Relaxed structures from a DFT study of Y on Al's site in Al7BN8 (Cm)

They can include metastable forms and reference structures, such as a clean host or a free molecule. Learned potentials proposed many of the starting structures, and made any amorphous part.

A periodic cell (Al41B6N48Y, charge +2), relaxed in r2SCAN:
96
Lattice="9.7657 0 0.0055 4.8829 -9.1373 0.0027 -0.0177 0 -10.5579" pbc="T T T"
Al 14.584 -9.135 -10.468
Al 5.01 -6.117 -10.536
N 12.904 -6.091 -10.53
Al 9.728 -6.021 -10.545
Al 4.842 -3.126 -10.543
N 8.018 -3.059 -10.536
Al 9.891 -3.024 -10.533
N 3.034 -0.005 -10.515
N 7.816 -0.004 -10.176
N 5.474 -7.632 -9.591
Al 7.358 -7.644 -9.62
Al 2.477 -4.59 -9.642
N 5.492 -4.597 -9.627
Al 7.364 -4.557 -9.644
N 10.372 -4.549 -9.628
Al 2.467 -1.498 -9.622
N 10.35 -1.509 -9.595
Al 12.3 -7.46 -9.463
N 10.428 -7.334 -9.472
N 5.548 -1.817 -9.459
Al 7.426 -1.688 -9.476
Al 4.949 -4.594 -7.854
Al 9.83 -4.54 -7.853
N 7.903 -7.739 -7.769
Al 4.971 -7.595 -7.811
Al 9.814 -7.567 -7.775
N 3.035 -4.686 -7.799
N 7.916 -4.45 -7.796
Al 4.924 -1.559 -7.77
Al 9.861 -1.537 -7.812
N 3.019 -1.401 -7.773
N 12.824 -7.428 -7.666
N 7.942 -1.705 -7.675
N 5.702 -9.136 -6.991
B 7.332 -9.13 -6.97
N 10.42 -9.134 -7.023
Al 12.267 -9.133 -6.971
N 5.545 -6.083 -6.963
Al 7.376 -6.079 -6.959
N 10.594 -6.034 -6.966
Al 2.49 -3.055 -6.965
N 5.712 -3.099 -6.968
N 10.424 -3.054 -6.963
B 12.225 -6.048 -6.939
B 7.336 -3.092 -6.948
N 12.753 -6.044 -5.377
N 7.871 -3.091 -5.387
N 2.977 0 -5.399
Al 9.755 -9.133 -5.296
N 12.886 -9.136 -5.251
Al 4.881 -6.085 -5.254
Al 9.867 -6.037 -5.255
Al 4.98 -3.095 -5.251
Al 9.766 -3.05 -5.253
Al 4.995 -9.135 -5.245
N 8.003 -6.083 -5.234
N 3.12 -3.049 -5.24
Al 7.364 -1.53 -4.453
N 5.492 -7.593 -4.353
Al 7.36 -7.587 -4.373
N 10.368 -7.603 -4.435
Al 12.244 -7.605 -4.45
Al 2.477 -1.549 -4.376
N 5.489 -1.527 -4.439
N 10.372 -1.54 -4.352
N 5.489 -4.601 -4.317
Al 7.362 -4.612 -4.329
Al 2.481 -4.521 -4.332
N 10.372 -4.533 -4.316
Al 9.787 -7.541 -2.689
Al 4.901 -1.598 -2.692
N 12.81 -7.755 -2.603
Al 4.968 -7.63 -2.582
Al 4.947 -4.561 -2.552
Al 9.829 -4.575 -2.551
Al 9.851 -1.507 -2.579
N 7.927 -1.385 -2.605
N 7.896 -7.495 -2.521
N 7.913 -4.689 -2.496
N 3.03 -4.451 -2.494
N 3.014 -1.641 -2.524
B 7.275 -0.001 -2.331
N 10.692 -9.136 -2.18
N 5.698 -6.097 -1.73
B 7.327 -6.091 -1.705
N 10.411 -6.122 -1.706
Al 12.255 -6.118 -1.69
B 2.442 -3.066 -1.71
N 5.532 -3.012 -1.702
Al 7.376 -3.026 -1.697
N 10.584 -3.04 -1.727
N 0.593 0 -1.666
Al 2.452 -0.002 -1.685
N 7.858 -6.102 -0.12
N 2.976 -3.046 -0.121
Y 5.303 -0.012 -0.053

A periodic cell (Al41B6N48Y, charge -2), relaxed in r2SCAN:
96
Lattice="9.7657 0 0.0055 4.8829 -9.1373 0.0027 -0.0177 0 -10.5579" pbc="T T T"
Al 14.576 -9.131 -10.494
Al 4.977 -6.1 -10.535
N 12.875 -6.096 -10.53
Al 9.734 -6.028 -10.539
Al 4.851 -3.095 -10.542
N 7.993 -3.031 -10.533
Al 9.861 -3.024 -10.532
N 12.72 -9.131 -10.201
Al 7.351 -7.637 -9.697
Al 2.468 -1.49 -9.699
N 5.474 -7.615 -9.626
Al 2.468 -4.601 -9.631
N 5.477 -4.587 -9.63
Al 7.35 -4.526 -9.629
N 10.362 -4.537 -9.627
N 10.357 -1.508 -9.623
Al 12.291 -7.499 -9.479
N 10.432 -7.348 -9.49
N 5.549 -1.774 -9.495
Al 7.409 -1.627 -9.484
N 7.904 -7.718 -7.857
Al 4.952 -4.582 -7.852
Al 9.836 -4.543 -7.85
N 3.023 -1.409 -7.86
Al 4.953 -7.585 -7.848
Al 9.817 -7.578 -7.799
N 3.035 -4.676 -7.787
N 7.919 -4.452 -7.786
Al 4.936 -1.546 -7.803
Al 9.836 -1.539 -7.845
N 12.814 -7.415 -7.678
N 7.93 -1.712 -7.682
N 5.669 -9.13 -7.054
B 7.329 -9.132 -7.074
N 10.412 -9.13 -6.996
Al 12.256 -9.132 -6.983
N 5.546 -6.083 -6.977
Al 7.381 -6.109 -6.97
N 10.585 -6.035 -6.969
N 5.703 -3.088 -6.972
Al 2.498 -3.018 -6.973
N 10.429 -3.041 -6.975
B 12.235 -6.053 -6.945
B 7.352 -3.072 -6.948
N 7.822 -9.131 -5.611
N 12.771 -6.033 -5.378
N 7.888 -3.094 -5.383
Al 5.028 -9.131 -5.274
N 12.904 -9.132 -5.264
Al 4.906 -6.092 -5.256
Al 9.866 -6.04 -5.256
Al 4.983 -3.084 -5.259
Al 9.789 -3.033 -5.253
Al 9.691 -9.132 -5.243
N 8 -6.118 -5.231
N 3.117 -3.008 -5.234
N 10.395 -7.58 -4.451
N 5.514 -1.546 -4.452
Al 7.373 -1.528 -4.451
N 5.523 -7.599 -4.368
Al 12.254 -7.6 -4.45
N 10.405 -1.526 -4.366
Al 7.433 -7.705 -4.317
N 5.488 -4.597 -4.324
Al 7.369 -4.623 -4.334
Al 2.488 -4.502 -4.335
N 10.373 -4.528 -4.32
Al 2.549 -1.421 -4.32
Al 9.697 -7.649 -2.725
Al 4.814 -1.479 -2.727
N 12.854 -7.752 -2.622
Al 5.018 -7.613 -2.589
Al 9.808 -4.606 -2.55
Al 4.926 -4.52 -2.553
Al 9.902 -1.513 -2.586
N 7.973 -1.376 -2.622
N 7.897 -4.608 -2.499
N 3.017 -4.519 -2.499
N 7.831 -7.274 -2.433
N 2.946 -1.854 -2.438
B 12.201 -9.132 -2.319
N 10.771 -9.133 -2.158
Al 7.42 -9.132 -1.856
N 5.514 -9.131 -1.691
N 10.387 -6.172 -1.722
Al 12.238 -6.164 -1.702
N 5.664 -6.038 -1.718
B 7.318 -6.013 -1.69
B 2.434 -3.116 -1.694
N 10.548 -3.088 -1.714
N 5.505 -2.954 -1.724
Al 7.355 -2.963 -1.706
Y 10.168 -9.129 -0.08
N 7.858 -6.038 -0.095
N 2.976 -3.088 -0.098
N 7.932 -9.132 -0.041

A periodic cell (Al41B6N48Y, charge -1, atomic moments summing to 0.4 μB), relaxed in r2SCAN:
96
Lattice="9.7657 0 0.0055 4.8829 -9.1373 0.0027 -0.0177 0 -10.5579" pbc="T T T"
Al 14.56 -9.131 -10.477
Al 4.989 -6.11 -10.536
N 12.886 -6.09 -10.538
Al 9.738 -6.022 -10.538
Al 4.855 -3.102 -10.541
N 8.003 -3.037 -10.54
Al 9.872 -3.015 -10.533
N 12.705 -9.132 -10.207
Al 7.352 -7.639 -9.663
Al 2.469 -1.487 -9.666
N 5.476 -7.621 -9.616
Al 2.475 -4.592 -9.644
N 5.485 -4.594 -9.638
Al 7.357 -4.534 -9.641
N 10.37 -4.53 -9.636
N 10.359 -1.503 -9.613
Al 12.294 -7.49 -9.482
N 10.432 -7.34 -9.491
N 5.55 -1.785 -9.494
Al 7.411 -1.635 -9.485
Al 4.956 -4.584 -7.861
Al 9.84 -4.542 -7.859
N 7.906 -7.726 -7.821
Al 4.956 -7.585 -7.839
Al 9.821 -7.573 -7.8
N 3.039 -4.675 -7.799
N 7.923 -4.452 -7.797
Al 4.94 -1.552 -7.802
Al 9.839 -1.539 -7.836
N 3.026 -1.401 -7.824
N 12.816 -7.415 -7.68
N 7.932 -1.712 -7.684
N 5.68 -9.13 -7.032
B 7.328 -9.132 -7.037
N 10.416 -9.131 -7.008
Al 12.26 -9.132 -6.994
N 5.546 -6.08 -6.976
Al 7.379 -6.094 -6.977
B 12.234 -6.057 -6.952
N 10.588 -6.033 -6.972
N 5.706 -3.091 -6.975
B 7.352 -3.07 -6.955
Al 2.497 -3.032 -6.98
N 10.429 -3.044 -6.974
N 7.834 -9.132 -5.521
N 12.765 -6.036 -5.381
N 7.883 -3.091 -5.384
Al 5.011 -9.131 -5.27
Al 9.721 -9.132 -5.271
N 12.893 -9.132 -5.267
Al 4.896 -6.087 -5.262
Al 9.867 -6.034 -5.265
Al 4.985 -3.091 -5.267
Al 9.779 -3.038 -5.259
N 7.999 -6.098 -5.24
N 3.117 -3.028 -5.242
N 10.382 -7.582 -4.453
Al 12.247 -7.6 -4.458
N 5.5 -1.543 -4.455
Al 7.365 -1.528 -4.461
N 5.509 -7.596 -4.365
Al 7.4 -7.639 -4.355
Al 2.516 -1.487 -4.359
N 10.391 -1.529 -4.362
N 5.489 -4.599 -4.326
Al 7.368 -4.613 -4.338
Al 2.485 -4.513 -4.34
N 10.372 -4.526 -4.322
Al 9.748 -7.598 -2.715
Al 4.865 -1.528 -2.717
N 12.828 -7.751 -2.622
Al 4.987 -7.621 -2.59
Al 9.819 -4.588 -2.554
Al 4.936 -4.538 -2.557
Al 9.871 -1.505 -2.587
N 7.946 -1.377 -2.623
N 7.861 -7.373 -2.475
N 7.904 -4.643 -2.502
N 3.023 -4.483 -2.503
N 2.976 -1.754 -2.479
B 12.169 -9.133 -2.317
N 10.725 -9.132 -2.166
Al 7.37 -9.132 -1.757
N 5.492 -9.131 -1.68
N 5.678 -6.066 -1.728
B 7.324 -6.052 -1.7
N 10.398 -6.146 -1.72
Al 12.246 -6.14 -1.702
B 2.441 -3.075 -1.703
N 10.562 -3.059 -1.724
N 5.516 -2.979 -1.723
Al 7.363 -2.987 -1.705
Y 10.18 -9.131 -0.063
N 7.862 -6.062 -0.112
N 2.979 -3.063 -0.116
N 7.935 -9.132 -0.003

A periodic cell (Al41B6N48Y, charge +1, atomic moments summing to 0.7 μB), relaxed in r2SCAN:
96
Lattice="9.7657 0 0.0055 4.8829 -9.1373 0.0027 -0.0177 0 -10.5579" pbc="T T T"
N 8.019 -3.055 -10.551
Al 5.006 -6.12 -10.538
N 12.901 -6.093 -10.548
Al 9.748 -6.024 -10.542
Al 4.863 -3.122 -10.545
Al 9.89 -3.025 -10.536
Al 0.013 -0.003 -10.475
N 2.991 -0.005 -10.524
N 7.884 -0.005 -10.146
Al 2.486 -4.586 -9.658
Al 7.37 -4.562 -9.656
N 5.483 -7.625 -9.598
Al 7.356 -7.638 -9.621
N 5.499 -4.603 -9.642
N 10.382 -4.541 -9.641
Al 2.473 -1.507 -9.622
N 10.365 -1.518 -9.595
N 10.429 -7.364 -9.504
Al 12.278 -7.441 -9.473
N 5.548 -1.787 -9.502
Al 7.397 -1.706 -9.477
Al 4.962 -4.599 -7.865
Al 9.847 -4.546 -7.862
N 7.918 -7.741 -7.782
Al 4.974 -7.597 -7.819
Al 9.829 -7.578 -7.799
N 3.044 -4.687 -7.815
N 7.928 -4.457 -7.812
Al 4.947 -1.566 -7.798
Al 9.857 -1.546 -7.817
N 3.037 -1.405 -7.785
N 12.829 -7.44 -7.69
N 7.946 -1.703 -7.695
N 5.553 -6.087 -6.973
Al 7.384 -6.087 -6.976
B 12.229 -6.06 -6.959
N 10.597 -6.045 -6.981
Al 2.5 -3.058 -6.979
N 5.716 -3.099 -6.983
B 7.344 -3.09 -6.96
N 10.435 -3.055 -6.971
N 0.824 -0.002 -7.007
B 2.456 -0.002 -6.993
N 5.548 -0.003 -7.032
Al 7.387 -0.003 -6.996
N 12.762 -6.05 -5.389
N 7.879 -3.096 -5.393
N 2.983 -0.004 -5.408
Al 4.891 -6.088 -5.267
Al 9.876 -6.045 -5.27
N 3.126 -3.054 -5.25
Al 4.992 -3.098 -5.272
Al 9.774 -3.056 -5.265
Al 0.121 -0.003 -5.262
Al 4.877 -0.003 -5.318
N 8.008 -0.004 -5.27
N 8.009 -6.09 -5.248
Al 12.247 -7.609 -4.469
Al 7.364 -1.536 -4.473
N 5.499 -7.598 -4.363
Al 7.372 -7.593 -4.386
N 10.374 -7.608 -4.448
Al 2.487 -1.552 -4.39
N 5.492 -1.535 -4.449
N 10.38 -1.544 -4.361
N 5.496 -4.604 -4.329
Al 7.371 -4.618 -4.345
Al 2.488 -4.528 -4.349
N 10.378 -4.538 -4.326
Al 9.805 -7.548 -2.701
Al 4.922 -1.596 -2.703
N 12.813 -7.764 -2.615
Al 4.971 -7.632 -2.595
Al 4.953 -4.567 -2.564
Al 9.836 -4.578 -2.561
Al 9.855 -1.51 -2.592
N 7.931 -1.381 -2.618
N 7.911 -7.507 -2.531
N 7.918 -4.69 -2.505
N 3.036 -4.456 -2.508
N 3.027 -1.64 -2.535
B 7.268 -0.005 -2.36
N 5.824 -0.002 -2.169
N 5.704 -6.102 -1.736
B 7.336 -6.087 -1.709
N 10.418 -6.123 -1.715
Al 12.259 -6.119 -1.707
B 2.452 -3.058 -1.713
N 5.536 -3.021 -1.717
Al 7.377 -3.028 -1.708
N 10.587 -3.039 -1.734
N 0.594 -0.002 -1.684
Al 2.449 -0.005 -1.702
N 7.873 -6.103 -0.131
N 2.989 -3.045 -0.134
Y 5.214 -0.01 -0.066

A periodic cell (Al41B6N48Y, charge -2), relaxed in r2SCAN:
96
Lattice="9.7657 0 0.0055 4.8829 -9.1373 0.0027 -0.0177 0 -10.5579" pbc="T T T"
Al 4.95 -6.086 -10.536
Al 9.725 -6.052 -10.508
N 12.843 -6.112 -10.536
Al 4.903 -3.075 -10.543
N 8.037 -3.067 -10.509
Al 9.898 -3.056 -10.523
Al 2.538 -1.642 -9.735
N 5.256 -7.654 -9.614
Y 7.461 -7.653 -9.556
N 10.311 -7.637 -9.621
Al 12.243 -7.609 -9.624
Al 2.504 -4.621 -9.627
N 5.51 -4.573 -9.623
Al 7.456 -4.622 -9.558
N 10.415 -4.565 -9.619
N 5.583 -1.594 -9.646
Al 7.423 -1.581 -9.613
N 10.407 -1.494 -9.64
N 3.163 -1.841 -8.051
Al 9.743 -4.63 -7.875
Al 4.949 -1.568 -7.898
Al 4.878 -7.585 -7.821
Al 9.792 -7.576 -7.786
N 12.754 -7.505 -7.754
N 3.057 -4.814 -7.778
Al 4.984 -4.569 -7.843
N 7.977 -1.554 -7.784
Al 9.903 -1.536 -7.834
N 7.877 -4.206 -7.675
N 7.942 -7.908 -7.404
Al 7.485 -6.017 -7.095
N 5.585 -6.097 -7.003
N 10.624 -6.09 -6.96
B 12.229 -6.114 -6.989
Al 2.502 -3.163 -7.033
N 10.422 -3.088 -6.993
N 5.721 -3.019 -6.979
N 5.511 -0.033 -6.995
Al 7.347 0.001 -6.96
N 5.7 -9.105 -6.918
B 7.341 -2.98 -6.943
B 7.21 -8.858 -6.635
N 12.778 -6.112 -5.371
N 7.864 -2.983 -5.35
Al 4.911 -6.088 -5.287
N 8.013 -6.055 -5.263
N 3.118 -3.071 -5.28
Al 9.755 -3.058 -5.284
Al 4.99 -3.031 -5.265
N 2.929 -0.03 -5.258
Al 4.853 -0.002 -5.28
N 12.867 -9.13 -5.217
Al 9.881 -6.085 -5.243
Al 0.074 -0.005 -5.196
N 10.37 -7.64 -4.351
Al 2.501 -4.563 -4.383
N 5.492 -4.578 -4.37
Al 7.37 -4.557 -4.41
Al 2.458 -1.618 -4.357
N 5.498 -7.584 -4.342
Al 12.25 -7.635 -4.346
Al 7.38 -7.536 -4.334
N 10.39 -4.546 -4.347
N 10.353 -1.563 -4.339
N 5.474 -1.493 -4.345
Al 7.356 -1.481 -4.326
Al 4.963 -7.622 -2.566
Al 9.834 -7.612 -2.564
N 7.912 -4.653 -2.605
Al 4.953 -4.561 -2.593
Al 9.826 -4.594 -2.576
N 3.042 -4.483 -2.555
N 3.031 -1.724 -2.566
Al 4.943 -1.553 -2.571
Al 9.841 -1.535 -2.558
N 12.816 -7.749 -2.513
N 7.931 -7.525 -2.545
N 7.93 -1.404 -2.497
B 7.352 -6.005 -1.762
Al 2.524 -0.061 -1.759
N 5.736 -0.014 -1.767
N 5.686 -6.08 -1.748
N 10.425 -6.101 -1.704
Al 12.256 -6.106 -1.702
B 2.482 -3.111 -1.739
N 5.557 -3.059 -1.718
Al 7.4 -3.067 -1.674
N 10.589 -3.068 -1.733
N 0.673 -0.008 -1.712
B 7.346 -0.026 -1.72
N 7.9 -5.925 -0.368
N 3.015 -3.158 -0.218
N 3.281 -0.252 -0.129
N 7.847 -0.024 -0.135
Al 5.102 -0.08 -0.002
Al 9.732 -0.025 0.003

A periodic cell (Al41B6N48Y, charge -2), relaxed in r2SCAN:
96
Lattice="9.7657 0 0.0055 4.8829 -9.1373 0.0027 -0.0177 0 -10.5579" pbc="T T T"
Al 4.919 -6.077 -10.531
N 12.816 -6.051 -10.521
Al 4.801 -3.058 -10.494
N 8.042 -3.014 -10.529
Al 9.928 -3.042 -10.542
Y 7.444 -7.759 -9.572
N 5.233 -7.644 -9.622
N 10.279 -7.602 -9.617
Al 12.238 -7.568 -9.625
N 5.503 -4.578 -9.636
N 10.387 -4.578 -9.618
Al 2.536 -4.482 -9.567
Al 7.376 -4.496 -9.646
Al 2.581 -1.738 -9.581
N 5.547 -1.568 -9.618
Al 7.39 -1.563 -9.609
N 10.411 -1.49 -9.639
Al 4.863 -4.53 -7.877
Al 4.859 -1.573 -7.879
Al 4.844 -7.574 -7.815
Al 9.875 -7.65 -7.761
N 12.718 -7.561 -7.764
Al 9.867 -4.559 -7.844
N 7.937 -4.442 -7.785
N 7.961 -1.662 -7.781
Al 9.899 -1.503 -7.847
N 2.984 -4.91 -7.705
N 2.979 -1.143 -7.693
N 8.011 -7.668 -7.469
Al 2.577 -3.04 -7.201
N 5.666 -9.063 -6.982
N 5.519 -6.061 -6.992
N 10.565 -6.108 -6.966
B 12.195 -6.149 -6.953
N 5.74 -3.054 -6.999
B 7.349 -3.047 -6.998
N 10.462 -3.036 -7.011
N 5.538 -0.072 -6.966
Al 7.367 -0.064 -6.956
B 7.378 -9.037 -6.879
Al 7.365 -6.028 -6.891
N 12.743 -6.146 -5.358
N 3.133 -3.059 -5.362
N 7.882 -3.042 -5.395
N 7.853 -9.121 -5.285
Al 4.869 -6.087 -5.267
Al 5 -3.049 -5.277
Al 9.783 -3.046 -5.308
Al 4.865 -0.021 -5.255
Al 4.996 -9.12 -5.243
N 7.993 -6.057 -5.162
Al 9.863 -6.1 -5.233
N 8.004 -0.01 -5.223
Al 2.496 -4.549 -4.448
N 10.381 -4.543 -4.376
Al 2.483 -1.59 -4.438
Al 7.379 -1.506 -4.355
N 10.367 -1.547 -4.375
Al 12.249 -7.659 -4.333
N 5.488 -7.578 -4.328
Al 7.369 -7.573 -4.306
N 10.366 -7.649 -4.339
N 5.487 -4.582 -4.35
Al 7.359 -4.557 -4.346
N 5.505 -1.521 -4.348
Al 4.961 -7.622 -2.553
Al 9.824 -7.614 -2.563
Al 9.826 -4.576 -2.604
N 3.034 -4.483 -2.619
Al 4.941 -4.547 -2.573
N 3.028 -1.704 -2.638
Al 4.937 -1.56 -2.58
Al 9.84 -1.522 -2.595
N 12.808 -7.75 -2.493
N 7.914 -7.508 -2.473
N 7.911 -4.651 -2.539
N 7.928 -1.396 -2.518
B 2.462 -3.093 -1.815
N 10.562 -3.057 -1.781
N 5.723 -0.009 -1.766
N 5.695 -6.079 -1.719
N 10.427 -6.089 -1.742
Al 12.263 -6.071 -1.708
B 7.35 -6.032 -1.698
N 5.535 -3.047 -1.681
Al 7.378 -3.028 -1.677
Al 2.516 -0.108 -1.747
N 0.665 -0.014 -1.708
B 7.335 -0.006 -1.726
N 2.952 -3.132 -0.355
N 7.931 -5.928 -0.224
N 3.271 -0.326 -0.112
N 7.822 -0.007 -0.123
Al 9.811 -6.042 -0.011
Al 5.091 -0.073 -0.002
Al 9.714 -0.034 0.004

A periodic cell (Al104B15N120Y), relaxed in r2SCAN:
240
Lattice="9.7746 -9.1373 5.2844 -9.7746 -9.1373 -5.2844 4.8652 -9.1373 -10.5552" pbc="T T T"
Al 0.05 -22.857 -13.136
Al 0.066 -19.799 -13.133
N -1.844 -19.685 -13.094
Al 0.099 -16.773 -13.051
Al -4.902 -16.733 -13.101
Al 0.059 -13.696 -13.133
N -1.773 -16.894 -12.774
N 0.81 -21.331 -12.286
N -4.241 -15.228 -12.27
N 0.817 -15.216 -12.271
N 0.668 -18.308 -12.244
B -2.418 -18.223 -12.163
Al -2.397 -15.21 -12.175
N 2.964 -21.317 -10.673
N 2.967 -15.229 -10.672
N -1.923 -12.184 -10.679
Al 4.861 -21.316 -10.555
N -1.925 -18.305 -10.596
Al -0.023 -12.184 -10.553
N 3.07 -24.338 -10.549
Al 0.108 -21.32 -10.533
Al -0.022 -18.286 -10.534
N 3.127 -18.274 -10.524
Al -4.909 -15.227 -10.548
N -1.764 -15.203 -10.462
Al 0.11 -15.223 -10.511
Al 4.863 -15.232 -10.549
N 3.122 -12.184 -10.531
N 5.238 -25.913 -9.627
Al 2.457 -22.865 -9.643
N 5.479 -22.818 -9.634
N 0.604 -19.781 -9.624
Al 2.482 -19.765 -9.64
N 5.482 -19.821 -9.632
N 0.599 -16.779 -9.63
Al 2.481 -16.784 -9.642
N -4.285 -16.722 -9.629
Al -2.402 -16.717 -9.609
N 5.483 -16.726 -9.63
N -4.29 -13.727 -9.632
Al -2.411 -13.718 -9.609
N 0.606 -13.673 -9.628
Al 2.486 -13.673 -9.639
N 5.481 -13.735 -9.633
N 0.592 -10.689 -9.634
Al 2.468 -10.699 -9.643
N 5.496 -10.632 -9.639
Al 4.941 -22.856 -7.855
Al 0.06 -19.812 -7.85
Al 4.943 -19.786 -7.855
Al 9.825 -19.811 -7.851
Al 4.946 -16.764 -7.853
Al 9.821 -16.744 -7.855
Al -4.829 -13.695 -7.855
Al 0.064 -13.712 -7.851
Al 4.949 -13.69 -7.855
N -6.741 -10.833 -7.86
Al -4.826 -10.678 -7.873
Al 4.964 -10.655 -7.852
Al 0.059 -10.65 -7.857
N 3.022 -22.975 -7.805
N 7.914 -22.739 -7.803
N 7.908 -19.926 -7.795
N 3.028 -19.676 -7.798
N 3.029 -16.878 -7.801
Al 0.063 -16.74 -7.849
N -1.853 -16.625 -7.777
N 7.907 -16.631 -7.798
N -1.853 -13.819 -7.778
N 7.908 -13.837 -7.796
N 3.033 -13.576 -7.798
N 3.035 -10.771 -7.806
N -1.852 -10.535 -7.802
N 2.978 -7.48 -7.768
N 0.65 -21.322 -6.991
Al 2.488 -21.328 -6.991
N 5.696 -21.323 -7.013
B 7.32 -21.315 -6.99
N 10.415 -21.321 -6.984
N 0.813 -18.276 -7.013
B 2.444 -18.275 -6.998
N 5.535 -18.277 -6.993
Al 7.375 -18.275 -6.974
N 10.571 -18.277 -7.017
N -4.07 -15.226 -7.013
B -2.437 -15.227 -6.985
N 0.652 -15.226 -6.993
Al 2.493 -15.229 -6.987
N 5.698 -15.228 -7.015
B 7.328 -15.231 -6.994
N 10.406 -15.233 -6.996
B -7.321 -12.212 -7.021
N -4.237 -12.181 -6.995
Al -2.395 -12.175 -6.974
N 0.819 -12.177 -7.017
B 2.45 -12.174 -7
N 5.538 -12.175 -6.996
Al 7.38 -12.18 -6.981
N -4.045 -9.14 -7.043
B -2.434 -9.136 -7.019
N 0.636 -9.141 -6.986
Al 2.474 -9.142 -6.97
N 5.704 -9.115 -6.994
N 2.972 -18.278 -5.406
N 12.703 -18.296 -5.41
N -1.91 -15.229 -5.392
N 7.861 -15.233 -5.397
N -6.791 -12.248 -5.419
N 2.973 -12.172 -5.414
N -6.533 -9.37 -5.402
N -1.935 -9.13 -5.39
N 2.965 -6.092 -5.394
N 3.126 -21.335 -5.271
Al 5.001 -21.322 -5.255
Al 0.122 -18.273 -5.255
Al 4.872 -18.275 -5.278
N 8.018 -18.275 -5.251
Al 9.899 -18.273 -5.251
Al 14.585 -18.3 -5.288
Al -0.011 -15.227 -5.277
N 3.132 -15.228 -5.265
Al 5.009 -15.229 -5.259
Al 9.763 -15.233 -5.272
Al -4.892 -12.195 -5.277
N -1.746 -12.183 -5.256
Al 0.126 -12.18 -5.262
Al 4.873 -12.179 -5.282
N 8.008 -12.183 -5.25
Al -4.701 -9.197 -5.29
Al -0.027 -9.132 -5.273
N 3.125 -9.133 -5.25
Al 0.102 -6.094 -5.252
Al 5.002 -9.134 -5.241
N 0.605 -19.825 -4.363
Al 2.485 -19.844 -4.394
N 5.494 -19.774 -4.364
Al 7.375 -19.763 -4.363
Al -2.392 -16.784 -4.361
N 5.498 -16.779 -4.365
Al 7.379 -16.784 -4.365
N 0.611 -16.724 -4.36
Al 2.494 -16.718 -4.371
N 10.389 -16.727 -4.353
Al 12.286 -16.717 -4.362
N -4.272 -13.689 -4.357
Al -2.392 -13.672 -4.368
N 0.608 -13.727 -4.365
Al 2.486 -13.727 -4.4
N 5.499 -13.678 -4.371
Al 7.378 -13.679 -4.368
Al -7.258 -10.714 -4.393
Al -2.373 -10.705 -4.352
N 0.603 -10.63 -4.358
Al 2.487 -10.623 -4.367
Al -2.438 -7.581 -4.36
N 0.598 -7.638 -4.355
Al 2.481 -7.646 -4.362
N 0.596 -4.546 -4.357
Al 2.48 -4.541 -4.37
N 10.358 -13.729 -4.347
N -4.237 -10.715 -4.346
N 5.48 -10.689 -4.348
Al 7.36 -10.716 -4.33
Y -7.201 -7.662 -4.337
N -4.376 -7.587 -4.349
Al 0.084 -16.755 -2.578
Al 9.848 -16.763 -2.579
Al 4.958 -16.745 -2.588
N 3.038 -13.787 -2.584
Al 0.07 -13.686 -2.587
Al 4.957 -13.709 -2.599
Al 9.829 -13.691 -2.57
Al 0.08 -10.672 -2.575
Al 4.946 -10.646 -2.572
Al 0.059 -7.603 -2.579
Al 4.95 -7.623 -2.569
Al 0.07 -4.583 -2.575
N -1.841 -16.877 -2.518
N 7.933 -16.879 -2.521
N 3.048 -16.642 -2.535
N -1.845 -13.578 -2.526
N 7.918 -13.579 -2.516
N -1.829 -10.791 -2.514
N 7.916 -10.795 -2.498
N 3.031 -10.521 -2.523
N 3.033 -7.741 -2.52
N -1.868 -7.493 -2.523
N -1.844 -4.695 -2.515
N 3.028 -4.462 -2.529
Al 2.512 -18.329 -1.771
N 0.666 -18.275 -1.714
Al -2.398 -15.225 -1.719
N 0.82 -15.211 -1.734
N 5.56 -15.226 -1.744
Al 7.394 -15.231 -1.711
N 10.568 -15.223 -1.721
B 12.197 -15.235 -1.703
B 2.471 -15.132 -1.741
B -2.427 -12.19 -1.716
N 0.664 -12.182 -1.713
Al 2.504 -12.168 -1.713
N 5.701 -12.183 -1.732
B 7.334 -12.183 -1.71
Al -2.366 -9.155 -1.693
N 0.818 -9.133 -1.734
B 2.452 -9.13 -1.721
N 5.54 -9.137 -1.709
Al 7.381 -9.139 -1.689
B -2.428 -6.08 -1.705
N 0.652 -6.096 -1.713
Al 2.494 -6.101 -1.701
N 0.821 -3.051 -1.738
Al -2.383 -3.045 -1.702
N 3.044 -15.023 -0.269
N 7.862 -12.184 -0.113
N 2.98 -9.128 -0.12
Al 0.062 -15.202 0.006
Al 4.911 -15.171 -0.038
N 7.992 -15.235 0.034
Al 5.017 -12.168 0.026
Al 9.759 -12.184 0.006
N 3.143 -12.133 0.015
Al 0.135 -9.134 0.026
Al 4.88 -9.134 0.007
N 8.021 -9.136 0.034
N 3.138 -6.108 0.022
Al 5.014 -6.096 0.027
Al 0.134 -3.05 0.022
N 5.512 -13.714 0.932
Al 7.387 -13.729 0.925
Al 2.497 -13.615 0.89
Al 2.495 -10.67 0.915
N 5.504 -10.627 0.929
Al 7.383 -10.627 0.919
Al 2.496 -7.586 0.916
N 5.502 -7.641 0.926
Al 2.497 -4.627 0.915
Al 9.847 -10.652 2.701
N 7.929 -10.539 2.76
B 7.333 -9.144 3.563
